Relaxed structures from a DFT study of these cases:
- Mo(CO)6 adsorbed on a full inhibitor layer of hexanethiol (bound by HexSH + OH* → C6H13S* + H2O; 4.5 per nm²) on amorphous Al2O3 with 7.2 OH per nm²
- the reaction [C6H13S]* + Mo(CO)6 → [C6H13S]Mo(CO)5* + CO at a full inhibitor layer of hexanethiol (bound by HexSH + OH* → C6H13S* + H2O; 4.5 per nm²) on amorphous Al2O3 with 7.2 OH per nm²
- the reaction Mo(CO)6 → Mo(CO)5* + CO at a full inhibitor layer of hexanethiol (bound by HexSH + OH* → C6H13S* + H2O; 4.5 per nm²) on amorphous Al2O3 with 7.2 OH per nm²
- Mo(CO)6 adsorbed on a full inhibitor layer of hexanethiol (bound by HexSH + OH* → C6H13S* + H2O; 4.5 per nm²), less one molecule per cell, on amorphous Al2O3 with 7.2 OH per nm²
- the reaction [C6H13S]* + Mo(CO)6 → [C6H13S]Mo(CO)5* + CO at a full inhibitor layer of hexanethiol (bound by HexSH + OH* → C6H13S* + H2O; 4.5 per nm²), less one molecule per cell, on amorphous Al2O3 with 7.2 OH per nm²
- the reaction Mo(CO)6 → Mo(CO)5* + CO at a full inhibitor layer of hexanethiol (bound by HexSH + OH* → C6H13S* + H2O; 4.5 per nm²), less one molecule per cell, on amorphous Al2O3 with 7.2 OH per nm²

They can include metastable forms and reference structures, such as a clean host or a free molecule. Learned potentials proposed many of the starting structures, and made any amorphous part.

A slab (Al36C36H74MoO62S5), relaxed in r2SCAN+rVV10 with the first 52 atoms held:
214
Lattice="10.3634 0 0 -0.0736 10.699 0 0 0 37.5" pbc="T T F"
H 0.559 4.656 6
H 9.607 0.713 6.199
H 5.632 10.403 6.731
O 0.467 5.129 6.829
O 9.748 10.666 6.761
H 9.216 6.821 7.071
O 5.081 10.394 7.52
H 5.85 3.325 7.611
H 1.074 0.032 7.696
O 8.667 6.339 7.703
O 9.895 2.857 7.856
O 7.309 9.059 7.923
O 7.394 1.112 8.008
O 5.21 2.731 8.013
O 2.407 3.369 8.13
Al 9.449 4.684 8.081
Al 1.776 5.05 8.104
O 2.843 6.349 8.106
Al 8.641 10.293 8.097
O 1.708 0.529 8.281
Al 1.059 2.227 8.485
Al 5.694 1.061 8.626
O 7.882 4.029 8.639
O 9.609 8.793 8.656
Al 8.473 2.212 8.85
Al 5.698 9.097 8.78
Al 8.071 7.672 8.858
O 3.776 9.044 9.201
Al 3.864 3.176 9.336
O 0.419 4.942 9.326
O 9.387 0.712 9.424
Al 3.141 7.388 9.432
O 4.031 1.361 9.509
O 6.329 7.542 9.528
Al 2.936 10.63 9.5
O 5.972 10.427 9.972
Al 6.879 4.149 10.114
O 0.801 2.328 10.245
O 5.134 4.168 10.174
Al 10.305 8.272 10.16
O 1.593 7.613 10.329
O 9.011 7.104 10.36
O 7.605 2.534 10.503
O 2.728 4.054 10.619
Al 0.226 0.58 10.739
O 4.096 6.629 10.674
Al 0.954 4.024 10.782
O 1.936 10.629 10.955
O 7.274 5.504 11.122
Al 5.875 6.843 11.183
O 9.971 9.604 11.252
Al 4.009 4.947 11.604
Al 5.875 10.14 11.645
Al 8.897 5.909 11.689
O 10.036 4.494 11.927
Al 8.06 1.869 12.085
Al 1.972 7.244 12.063
O 6.395 8.495 12.154
O 9.753 1.289 12.255
O 6.825 0.692 12.522
O 2.454 5.636 12.56
O 5.238 5.968 12.635
O 4.421 10.55 12.622
O 4.541 3.578 12.747
O 0.3 7.423 12.69
Al 2.572 10.4 12.685
Al 10.065 9.08 12.897
O 2.796 8.521 12.996
O 7.744 3.192 13.21
O 2.338 1.391 13.384
O 8.581 5.901 13.432
O 0.899 10.154 13.534
Al 0.423 1.145 13.764
Al 3.531 2.602 13.831
Al 6.069 3.478 13.752
Al 9.454 4.308 13.805
Al 7.012 8.541 13.885
O 8.777 8.539 13.945
Al 5.583 0.437 13.988
Al 2.168 5.326 14.291
O 0.243 2.871 14.359
Al 5.164 6.208 14.352
Al 9.698 6.918 14.445
O 5.163 2.046 14.508
H 1.186 3.234 14.616
O 0.449 5.482 14.557
O 6.811 10.153 14.695
O 2.583 3.719 14.757
Al 2.924 8.214 14.761
O 3.432 6.501 14.886
O 6.037 7.561 14.861
O 6.079 4.79 14.952
O 9.534 0.805 15.076
O 8.699 3.997 15.485
S 4.063 9.939 15.659
S 0.891 8.297 15.805
Al 8.074 10.673 15.806
O 8.613 6.601 15.945
Al 9.365 2.434 15.961
Al 7.507 5.173 16.018
H 3.09 1.324 16.255
O 7.76 1.607 16.481
H 8.424 7.389 16.508
H 1.934 10.661 16.564
C 3.033 0.314 16.669
H 1.461 4.231 16.938
H 0.814 6.23 17.012
H 7.196 1.895 17.205
C 1.075 7.245 17.296
S 8.08 9.225 17.493
H 5.597 0.301 17.647
H 3.098 6.539 17.581
H 2.942 8.27 17.665
S 0.277 2.313 17.787
C 1.152 3.914 17.934
H 4.944 1.907 17.998
S 6.594 4.934 18.016
C 2.45 7.337 17.954
H 0.294 7.606 17.97
C 3.501 0.313 18.114
H 0.003 9.752 18.14
C 4.912 0.851 18.304
H 0.45 4.648 18.34
H 3.045 3.035 18.447
H 3.375 9.997 18.52
H 8.69 6.012 18.629
C 9.384 9.9 18.596
H 9.308 0.279 18.68
H 2.785 0.912 18.687
C 2.366 3.796 18.842
H 2.922 4.738 18.791
C 7.778 5.743 19.169
H 7.497 0.955 19.384
H 7.312 6.676 19.497
C 2.384 7.299 19.476
C 5.393 0.715 19.739
H 6.641 2.457 19.678
H 4.328 8.185 19.723
H 1.837 6.408 19.812
H 4.334 6.44 19.779
H 1.802 8.161 19.829
H 9.582 8.204 19.915
C 6.718 1.413 20.004
H 8.639 3.965 20.018
C 9.3 9.262 19.971
H 5.403 10.349 19.994
C 3.769 7.322 20.108
C 2.024 3.505 20.297
H 8.257 9.278 20.308
H 4.63 1.123 20.407
H 1.59 2.501 20.39
C 8.108 4.861 20.362
H 1.238 4.202 20.621
H 0.841 10.044 20.653
H 7.174 4.51 20.82
H 3.992 2.911 20.955
H 9.875 5.947 20.96
C 10.164 9.984 21
H 9.888 0.319 21.083
H 3.687 4.625 21.069
C 3.223 3.644 21.225
C 8.934 5.599 21.409
C 7.137 1.367 21.467
H 8.089 1.875 21.632
C 3.74 7.38 21.629
H 8.399 6.505 21.723
H 7.243 0.335 21.82
H 5.686 6.468 21.908
H 5.719 8.231 21.903
H 3.205 8.283 21.946
H 3.158 6.535 22.018
H 6.39 1.858 22.098
C 5.139 7.36 22.228
H 9.827 3.87 22.334
H 0.185 8.286 22.255
C 10.109 9.286 22.355
O 3.982 0.108 22.498
C 9.243 4.75 22.635
H 9.058 9.126 22.627
C 2.863 3.492 22.697
H 2.42 2.502 22.865
H 2.081 4.218 22.946
H 10.326 1.389 23.003
H 8.305 4.36 23.053
H 1.492 10.186 23.234
H 0.57 5.902 23.303
H 5.117 7.359 23.32
H 4.843 2.966 23.403
H 4.494 4.688 23.476
C 0.438 10.033 23.492
C 4.058 3.696 23.617
C 4.326 10.669 23.552
C 9.996 5.511 23.72
C 10.229 0.676 23.824
H 9.161 0.554 24.025
H 9.41 6.389 24.013
H 0.428 9.397 24.383
H 0.319 1.132 24.706
H 3.784 3.6 24.67
H 0.532 3.782 24.675
O 7.442 8.607 24.659
C 10.292 4.653 24.943
C 6.54 9.249 24.938
O 6.922 2.267 25.296
C 6.232 1.361 25.371
H 9.366 4.282 25.39
O 3.069 7.814 25.529
C 3.735 8.741 25.535
Mo 4.935 10.409 25.487
H 0.471 5.213 25.707
C 3.43 0.893 26.062
O 2.552 1.552 26.374
C 5.424 10.138 27.467
O 5.685 9.988 28.567

A slab (Al36C36H74MoO62S5), relaxed in r2SCAN+rVV10 with the first 52 atoms held:
214
Lattice="10.3634 0 0 -0.0736 10.699 0 0 0 37.5" pbc="T T F"
H 0.559 4.656 6
H 9.607 0.713 6.199
H 5.632 10.403 6.731
O 0.467 5.129 6.829
O 9.748 10.666 6.761
H 9.216 6.821 7.071
O 5.081 10.394 7.52
H 5.85 3.325 7.611
H 1.074 0.032 7.696
O 8.667 6.339 7.703
O 9.895 2.857 7.856
O 7.309 9.059 7.923
O 7.394 1.112 8.008
O 5.21 2.731 8.013
O 2.407 3.369 8.13
Al 9.449 4.684 8.081
Al 1.776 5.05 8.104
O 2.843 6.349 8.106
Al 8.641 10.293 8.097
O 1.708 0.529 8.281
Al 1.059 2.227 8.485
Al 5.694 1.061 8.626
O 7.882 4.029 8.639
O 9.609 8.793 8.656
Al 8.473 2.212 8.85
Al 5.698 9.097 8.78
Al 8.071 7.672 8.858
O 3.776 9.044 9.201
Al 3.864 3.176 9.336
O 0.419 4.942 9.326
O 9.387 0.712 9.424
Al 3.141 7.388 9.432
O 4.031 1.361 9.509
O 6.329 7.542 9.528
Al 2.936 10.63 9.5
O 5.972 10.427 9.972
Al 6.879 4.149 10.114
O 0.801 2.328 10.245
O 5.134 4.168 10.174
Al 10.305 8.272 10.16
O 1.593 7.613 10.329
O 9.011 7.104 10.36
O 7.605 2.534 10.503
O 2.728 4.054 10.619
Al 0.226 0.58 10.739
O 4.096 6.629 10.674
Al 0.954 4.024 10.782
O 1.936 10.629 10.955
O 7.274 5.504 11.122
Al 5.875 6.843 11.183
O 9.971 9.604 11.252
Al 4.009 4.947 11.604
Al 5.878 10.14 11.645
Al 8.897 5.909 11.69
O 10.036 4.493 11.928
Al 8.061 1.868 12.084
Al 1.971 7.242 12.063
O 6.399 8.495 12.156
O 9.755 1.29 12.254
O 6.829 0.688 12.525
O 2.452 5.634 12.559
O 5.237 5.969 12.633
O 4.423 10.551 12.621
O 4.542 3.577 12.741
O 0.301 7.424 12.694
Al 2.573 10.4 12.683
Al 10.066 9.081 12.899
O 2.797 8.521 12.99
O 7.745 3.192 13.207
O 2.336 1.391 13.376
O 8.581 5.903 13.433
O 0.9 10.151 13.541
Al 6.07 3.478 13.747
Al 0.419 1.143 13.763
Al 3.532 2.601 13.821
Al 9.452 4.307 13.806
Al 7.013 8.543 13.89
Al 5.582 0.437 13.989
O 8.781 8.541 13.954
Al 2.168 5.323 14.291
O 0.244 2.867 14.37
Al 5.164 6.208 14.351
Al 9.7 6.917 14.448
O 5.163 2.048 14.502
H 1.19 3.233 14.62
O 0.448 5.478 14.555
O 6.804 10.152 14.703
O 2.584 3.715 14.751
Al 2.93 8.215 14.753
O 6.08 4.79 14.942
O 3.432 6.5 14.88
O 6.031 7.564 14.862
O 9.52 0.803 15.066
O 8.694 3.995 15.483
S 4.042 9.959 15.658
S 0.914 8.273 15.831
Al 8.07 10.671 15.817
O 8.618 6.598 15.949
Al 9.366 2.434 15.959
Al 7.504 5.175 16.015
H 3.007 1.333 16.171
O 7.766 1.603 16.498
H 8.426 7.385 16.515
H 1.861 10.652 16.457
C 2.947 0.329 16.6
H 0.877 6.148 16.892
H 7.218 1.883 17.238
H 2.231 3.452 17.248
C 1.155 7.135 17.253
H 3.192 7.905 17.427
S 8.05 9.211 17.501
H 5.452 0.421 17.698
H 0.935 4.559 17.71
H 3.05 6.198 17.729
S 0.194 2.276 17.834
H 4.719 2.014 17.898
C 2.548 7.156 17.899
C 1.428 3.623 17.967
S 6.528 4.947 17.982
H 0.388 7.441 17.969
C 3.349 0.36 18.064
H -0.034 9.76 18.141
C 4.717 0.986 18.287
H 3.269 10.04 18.465
H 2.571 0.916 18.598
C 9.354 9.852 18.626
H 9.248 0.218 18.778
H 8.653 5.81 18.804
C 7.632 5.776 19.196
H 7.237 0.705 19.265
H 7.282 6.806 19.304
H 6.757 2.397 19.38
C 1.968 3.696 19.389
H 2.805 4.407 19.401
C 2.496 7.463 19.39
H 4.539 8.144 19.501
H 2.012 8.438 19.533
C 5.178 0.988 19.738
H 2.388 2.725 19.668
C 6.637 1.412 19.849
H 9.645 8.092 19.84
H 1.854 6.734 19.898
H 4.318 6.477 19.982
C 9.338 9.137 19.966
H 0.565 5.125 20.136
C 3.866 7.474 20.054
H 4.98 10.682 20.163
H 4.545 1.656 20.335
H 0.053 3.465 20.337
C 0.924 4.126 20.41
H 8.058 4.065 20.414
H 8.313 9.108 20.355
C 7.6 5.053 20.531
H 0.864 10.029 20.521
H 6.555 4.875 20.818
C 10.248 9.832 20.975
H 9.904 0.119 21.214
C 7.168 1.466 21.271
H 8.217 1.774 21.293
H 9.341 6.029 21.353
C 3.791 7.913 21.511
C 8.304 5.823 21.642
H 3.372 8.925 21.555
H 5.86 8.533 21.711
H 7.099 0.488 21.757
H 2.191 2.092 21.85
C 1.44 4.122 21.846
H 7.827 6.802 21.767
H 6.605 2.183 21.876
H 2.429 4.601 21.888
H 3.082 7.268 22.045
H 0.563 8.076 22.013
H 5.552 6.872 22.225
C 5.138 7.884 22.218
C 0.074 9.029 22.254
H 0.532 2.256 22.383
C 1.522 2.721 22.447
H 0.781 4.731 22.476
H 9.456 8.766 22.672
O 4.353 0.458 22.896
H 8.828 4.126 22.855
H 1.837 10.094 22.86
C 8.291 5.077 22.969
H 7.256 4.812 23.226
H 5.058 8.215 23.256
C 0.891 9.768 23.306
H 0.361 10.683 23.589
C 4.949 0.733 23.829
H 9.921 6.176 23.839
C 1.988 2.732 23.895
H 2.983 3.175 23.979
O 8.767 1.611 24.108
C 8.904 5.873 24.114
H 8.338 6.803 24.246
H 2.027 1.724 24.314
H 1.733 8.025 24.285
H 1.314 3.326 24.518
C 1.167 8.926 24.543
C 7.743 1.474 24.595
H 0.235 8.603 25.014
O 5.232 4.296 25.099
C 5.489 3.196 25.265
H 9.502 4.173 25.318
H 1.742 9.479 25.289
C 8.936 5.101 25.426
Mo 5.946 1.216 25.56
H 7.926 4.838 25.749
C 6.342 9.929 25.819
O 6.618 8.829 25.945
H 9.397 5.683 26.226
C 4.177 0.962 26.573
O 3.193 0.826 27.134
C 6.885 1.695 27.323
O 7.397 1.966 28.306

A slab (Al36C36H74MoO62S5), relaxed in r2SCAN+rVV10 with the first 52 atoms held:
214
Lattice="10.3634 0 0 -0.0736 10.699 0 0 0 37.5" pbc="T T F"
H 0.559 4.656 6
H 9.607 0.713 6.199
H 5.632 10.403 6.731
O 0.467 5.129 6.829
O 9.748 10.666 6.761
H 9.216 6.821 7.071
O 5.081 10.394 7.52
H 5.85 3.325 7.611
H 1.074 0.032 7.696
O 8.667 6.339 7.703
O 9.895 2.857 7.856
O 7.309 9.059 7.923
O 7.394 1.112 8.008
O 5.21 2.731 8.013
O 2.407 3.369 8.13
Al 9.449 4.684 8.081
Al 1.776 5.05 8.104
O 2.843 6.349 8.106
Al 8.641 10.293 8.097
O 1.708 0.529 8.281
Al 1.059 2.227 8.485
Al 5.694 1.061 8.626
O 7.882 4.029 8.639
O 9.609 8.793 8.656
Al 8.473 2.212 8.85
Al 5.698 9.097 8.78
Al 8.071 7.672 8.858
O 3.776 9.044 9.201
Al 3.864 3.176 9.336
O 0.419 4.942 9.326
O 9.387 0.712 9.424
Al 3.141 7.388 9.432
O 4.031 1.361 9.509
O 6.329 7.542 9.528
Al 2.936 10.63 9.5
O 5.972 10.427 9.972
Al 6.879 4.149 10.114
O 0.801 2.328 10.245
O 5.134 4.168 10.174
Al 10.305 8.272 10.16
O 1.593 7.613 10.329
O 9.011 7.104 10.36
O 7.605 2.534 10.503
O 2.728 4.054 10.619
Al 0.226 0.58 10.739
O 4.096 6.629 10.674
Al 0.954 4.024 10.782
O 1.936 10.629 10.955
O 7.274 5.504 11.122
Al 5.875 6.843 11.183
O 9.971 9.604 11.252
Al 4.009 4.947 11.604
Al 5.877 10.137 11.642
Al 8.89 5.915 11.688
O 10.028 4.499 11.917
Al 8.049 1.869 12.084
Al 1.968 7.251 12.066
O 6.413 8.498 12.16
O 9.742 1.279 12.258
O 6.819 0.69 12.513
O 2.448 5.642 12.548
O 5.251 5.96 12.637
O 4.42 10.545 12.606
O 0.298 7.431 12.7
Al 2.576 10.392 12.687
O 4.53 3.592 12.76
Al 10.068 9.089 12.904
O 2.788 8.517 13.015
O 7.714 3.207 13.183
O 2.341 1.381 13.371
O 8.574 5.912 13.432
O 0.901 10.148 13.556
Al 0.42 1.142 13.762
Al 3.525 2.594 13.831
Al 6.057 3.494 13.758
Al 9.462 4.308 13.774
Al 7.031 8.57 13.895
Al 5.576 0.437 13.98
O 8.8 8.55 13.985
O 0.242 2.871 14.322
Al 2.157 5.326 14.275
Al 5.169 6.227 14.347
Al 9.707 6.922 14.445
O 5.17 2.051 14.499
O 0.435 5.476 14.531
H 1.218 3.239 14.575
O 2.536 3.708 14.709
O 6.837 10.195 14.693
Al 2.929 8.206 14.787
O 3.44 6.488 14.867
O 6.056 7.571 14.853
O 6.06 4.801 15.007
O 9.55 0.802 15.111
O 8.675 3.97 15.42
S 4.069 9.953 15.64
Al 8.14 0.003 15.867
H 1.898 0.124 15.938
Al 9.447 2.462 15.943
O 8.587 6.604 15.947
Al 7.538 5.151 15.984
S 0.946 8.156 15.964
H 3.146 1.301 16.375
C 2.844 0.261 16.461
H 8.401 7.365 16.543
O 7.911 1.626 16.64
H 1.94 6.097 16.781
O 4.06 3.109 17.131
H 0.237 6.232 17.137
C 1.178 6.77 17.179
H 7.316 2.007 17.292
S 0.622 2.874 17.494
O 4.654 7.352 17.529
S 7.745 9.187 17.473
H 2.467 9.452 17.926
C 2.632 10.531 17.904
C 4.375 3.697 18.061
S 7.223 4.616 18.192
H 9.489 5.239 18.239
H 1.789 0.289 18.283
C 4.701 6.473 18.264
H 4.727 10.514 18.459
C 1.571 7.088 18.612
H 2.565 7.53 18.638
H 0.034 0.909 18.777
C 3.843 0.178 18.854
H 3.925 1.265 18.948
C 8.684 5.428 18.948
H 7.98 0.354 18.975
C 0.034 1.981 18.979
H 8.468 6.497 18.978
H 1.692 6.091 19.054
C 8.185 10.001 19.055
H 9.364 2.266 19.193
H 9.262 9.948 19.202
H 0.784 8.973 19.322
H 9.993 7.66 19.422
Mo 5.052 4.93 19.534
C 0.687 7.907 19.548
H 1.95 1.956 19.951
H 6.396 9.343 20.066
C 0.933 2.311 20.156
H 1.012 3.393 20.239
H 3.751 9.204 20.219
C 7.477 9.37 20.241
C 3.488 10.269 20.226
H 8.91 3.808 20.349
C 9.099 4.883 20.31
H 10.187 4.991 20.362
H 7.796 8.327 20.35
H 2.406 10.305 20.41
C 3.404 4.865 20.603
C 5.881 3.496 20.726
C 5.435 6.392 20.892
C 1.13 7.62 20.985
H 2.22 7.723 21.047
H 0.932 6.567 21.2
H 5.339 0.206 21.27
O 2.514 4.825 21.338
C 4.254 0.26 21.39
H 7.465 0.464 21.42
H 0.46 0.639 21.415
H 4.004 1.327 21.364
O 6.457 2.758 21.389
C 0.433 1.732 21.471
C 8.507 5.538 21.546
H 8.686 6.619 21.514
C 7.807 10.154 21.509
H 9.74 1.995 21.611
H 7.426 5.406 21.567
H 8.89 10.287 21.567
O 5.426 7.235 21.672
H 0.739 9.511 21.929
H 9.771 8.381 22.022
C 0.497 8.455 22.082
H 2.297 1.994 22.519
C 1.233 2.199 22.68
C 3.763 10.361 22.725
H 1.153 3.286 22.768
H 8.93 3.874 22.837
C 9.097 4.959 22.823
H 10.185 5.095 22.815
H 7.651 8.453 22.811
H 4.014 9.299 22.77
H 6.234 9.464 22.81
C 7.325 9.499 22.797
H 2.684 10.45 22.867
H 7.846 1.572 23.397
C 0.962 8.022 23.467
H 4.324 0.157 23.567
H 2.045 8.115 23.563
H 0.706 6.977 23.653
H 0.835 0.468 23.898
C 0.786 1.56 23.987
H 6.352 1.017 24.137
H 7.432 5.403 24.106
C 8.515 5.568 24.091
H 8.658 6.655 24.071
C 7.829 10.195 24.059
H 8.924 10.161 24.074
C 7.441 0.943 24.192
H 10.095 1.801 24.162
H 0.502 8.622 24.255
H 7.493 9.627 24.932
H 2.673 1.75 25.035
H 7.757 1.372 25.145
C 1.622 2.017 25.173
H 1.57 3.103 25.287
C 9.147 4.989 25.349
H 9.014 3.904 25.388
H 10.222 5.188 25.371
H 1.282 1.566 26.107
H 8.712 5.413 26.255
O 5.292 5.605 29.339
C 4.295 5.597 29.861

A slab (Al36C35H74MoO61S5), relaxed in r2SCAN+rVV10 with the first 52 atoms held:
212
Lattice="10.3634 0 0 -0.0736 10.699 0 0 0 37.5" pbc="T T F"
H 0.559 4.656 6
H 9.607 0.713 6.199
H 5.632 10.403 6.731
O 0.467 5.129 6.829
O 9.748 10.666 6.761
H 9.216 6.821 7.071
O 5.081 10.394 7.52
H 5.85 3.325 7.611
H 1.074 0.032 7.696
O 8.667 6.339 7.703
O 9.895 2.857 7.856
O 7.309 9.059 7.923
O 7.394 1.112 8.008
O 5.21 2.731 8.013
O 2.407 3.369 8.13
Al 9.449 4.684 8.081
Al 1.776 5.05 8.104
O 2.843 6.349 8.106
Al 8.641 10.293 8.097
O 1.708 0.529 8.281
Al 1.059 2.227 8.485
Al 5.694 1.061 8.626
O 7.882 4.029 8.639
O 9.609 8.793 8.656
Al 8.473 2.212 8.85
Al 5.698 9.097 8.78
Al 8.071 7.672 8.858
O 3.776 9.044 9.201
Al 3.864 3.176 9.336
O 0.419 4.942 9.326
O 9.387 0.712 9.424
Al 3.141 7.388 9.432
O 4.031 1.361 9.509
O 6.329 7.542 9.528
Al 2.936 10.63 9.5
O 5.972 10.427 9.972
Al 6.879 4.149 10.114
O 0.801 2.328 10.245
O 5.134 4.168 10.174
Al 10.305 8.272 10.16
O 1.593 7.613 10.329
O 9.011 7.104 10.36
O 7.605 2.534 10.503
O 2.728 4.054 10.619
Al 0.226 0.58 10.739
O 4.096 6.629 10.674
Al 0.954 4.024 10.782
O 1.936 10.629 10.955
O 7.274 5.504 11.122
Al 5.875 6.843 11.183
O 9.971 9.604 11.252
Al 4.009 4.947 11.604
Al 5.877 10.137 11.642
Al 8.89 5.915 11.688
O 10.027 4.499 11.917
Al 8.049 1.869 12.084
Al 1.967 7.251 12.066
O 6.412 8.498 12.16
O 9.742 1.279 12.258
O 6.819 0.691 12.513
O 2.448 5.642 12.547
O 5.25 5.961 12.637
O 4.42 10.545 12.606
O 0.297 7.431 12.7
Al 2.576 10.392 12.687
O 4.53 3.592 12.761
Al 10.067 9.089 12.904
O 2.787 8.516 13.015
O 7.713 3.206 13.183
O 2.341 1.381 13.371
O 8.574 5.912 13.432
O 0.901 10.148 13.556
Al 0.42 1.142 13.762
Al 3.525 2.594 13.831
Al 6.057 3.494 13.758
Al 9.462 4.308 13.774
Al 7.03 8.57 13.895
Al 5.576 0.437 13.98
O 8.799 8.55 13.984
O 0.241 2.871 14.322
Al 2.156 5.326 14.275
Al 5.169 6.227 14.348
Al 9.705 6.922 14.445
O 5.169 2.051 14.499
O 0.435 5.477 14.531
H 1.219 3.239 14.575
O 2.534 3.708 14.708
O 6.837 10.195 14.692
Al 2.928 8.206 14.786
O 3.439 6.488 14.867
O 6.056 7.571 14.853
O 6.059 4.801 15.007
O 9.549 0.801 15.11
O 8.675 3.97 15.42
S 4.069 9.952 15.64
Al 8.14 0.002 15.866
H 1.899 0.126 15.937
Al 9.447 2.461 15.942
O 8.587 6.604 15.946
Al 7.538 5.151 15.985
S 0.944 8.157 15.963
H 3.148 1.301 16.375
C 2.845 0.261 16.46
H 8.4 7.365 16.542
O 7.911 1.625 16.64
H 1.934 6.097 16.782
O 4.058 3.112 17.13
H 0.231 6.236 17.137
C 1.174 6.772 17.179
H 7.314 2.006 17.29
S 0.623 2.871 17.494
O 4.65 7.353 17.528
S 7.742 9.187 17.472
H 2.467 9.452 17.925
C 2.632 10.531 17.904
C 4.372 3.701 18.06
S 7.223 4.616 18.192
H 9.492 5.226 18.24
H 1.788 0.288 18.281
C 4.697 6.474 18.262
H 4.726 10.515 18.46
C 1.567 7.09 18.612
H 2.562 7.529 18.639
H 0.032 0.909 18.781
C 3.841 0.179 18.853
H 3.924 1.266 18.946
C 8.687 5.423 18.946
H 7.979 0.355 18.972
C 0.034 1.981 18.98
H 8.478 6.493 18.972
H 1.685 6.092 19.055
C 8.183 10.002 19.053
H 9.364 2.268 19.193
H 9.26 9.948 19.201
H 0.783 8.976 19.321
H 9.99 7.666 19.422
Mo 5.051 4.932 19.533
C 0.684 7.91 19.548
H 1.95 1.955 19.952
H 6.394 9.347 20.064
C 0.934 2.313 20.156
H 1.014 3.395 20.237
H 3.749 9.206 20.22
C 7.474 9.373 20.239
C 3.486 10.272 20.227
C 9.097 4.881 20.311
H 8.906 3.806 20.353
H 10.186 4.988 20.366
H 7.792 8.33 20.35
H 2.403 10.308 20.409
C 3.403 4.869 20.601
C 5.877 3.499 20.727
C 5.431 6.397 20.891
C 1.126 7.623 20.985
H 2.217 7.724 21.047
H 0.926 6.571 21.2
H 5.336 0.21 21.27
O 2.513 4.83 21.336
C 4.251 0.263 21.389
H 7.463 0.468 21.417
H 0.459 0.645 21.421
H 4.001 1.33 21.363
O 6.454 2.762 21.39
C 0.433 1.738 21.474
C 8.504 5.541 21.544
H 8.686 6.621 21.51
C 7.804 10.159 21.507
H 9.74 2.002 21.613
H 7.423 5.412 21.562
H 8.888 10.291 21.564
O 5.422 7.241 21.67
H 0.739 9.515 21.927
H 9.768 8.388 22.02
C 0.494 8.46 22.081
H 2.297 2.003 22.52
C 1.233 2.208 22.682
C 3.761 10.365 22.725
H 1.154 3.295 22.767
H 8.918 3.878 22.84
C 9.087 4.963 22.824
H 10.176 5.096 22.822
H 7.649 8.458 22.81
H 4.012 9.303 22.771
H 6.232 9.471 22.81
C 7.323 9.504 22.796
H 2.682 10.453 22.868
H 7.843 1.577 23.394
C 0.957 8.026 23.466
H 4.322 0.162 23.567
H 2.041 8.115 23.563
H 0.697 6.982 23.653
H 0.834 0.479 23.902
C 0.787 1.571 23.989
H 6.352 1.021 24.141
H 7.416 5.415 24.096
C 8.5 5.574 24.089
H 8.649 6.661 24.07
C 7.83 10.201 24.057
H 8.925 10.168 24.068
C 7.442 0.949 24.191
H 10.097 1.814 24.165
H 0.499 8.629 24.254
H 7.497 9.632 24.93
H 2.675 1.759 25.035
H 7.761 1.378 25.143
C 1.625 2.028 25.175
H 1.575 3.113 25.29
H 8.981 3.909 25.388
C 9.12 4.992 25.351
H 10.196 5.186 25.381
H 1.286 1.577 26.109
H 8.68 5.418 26.254
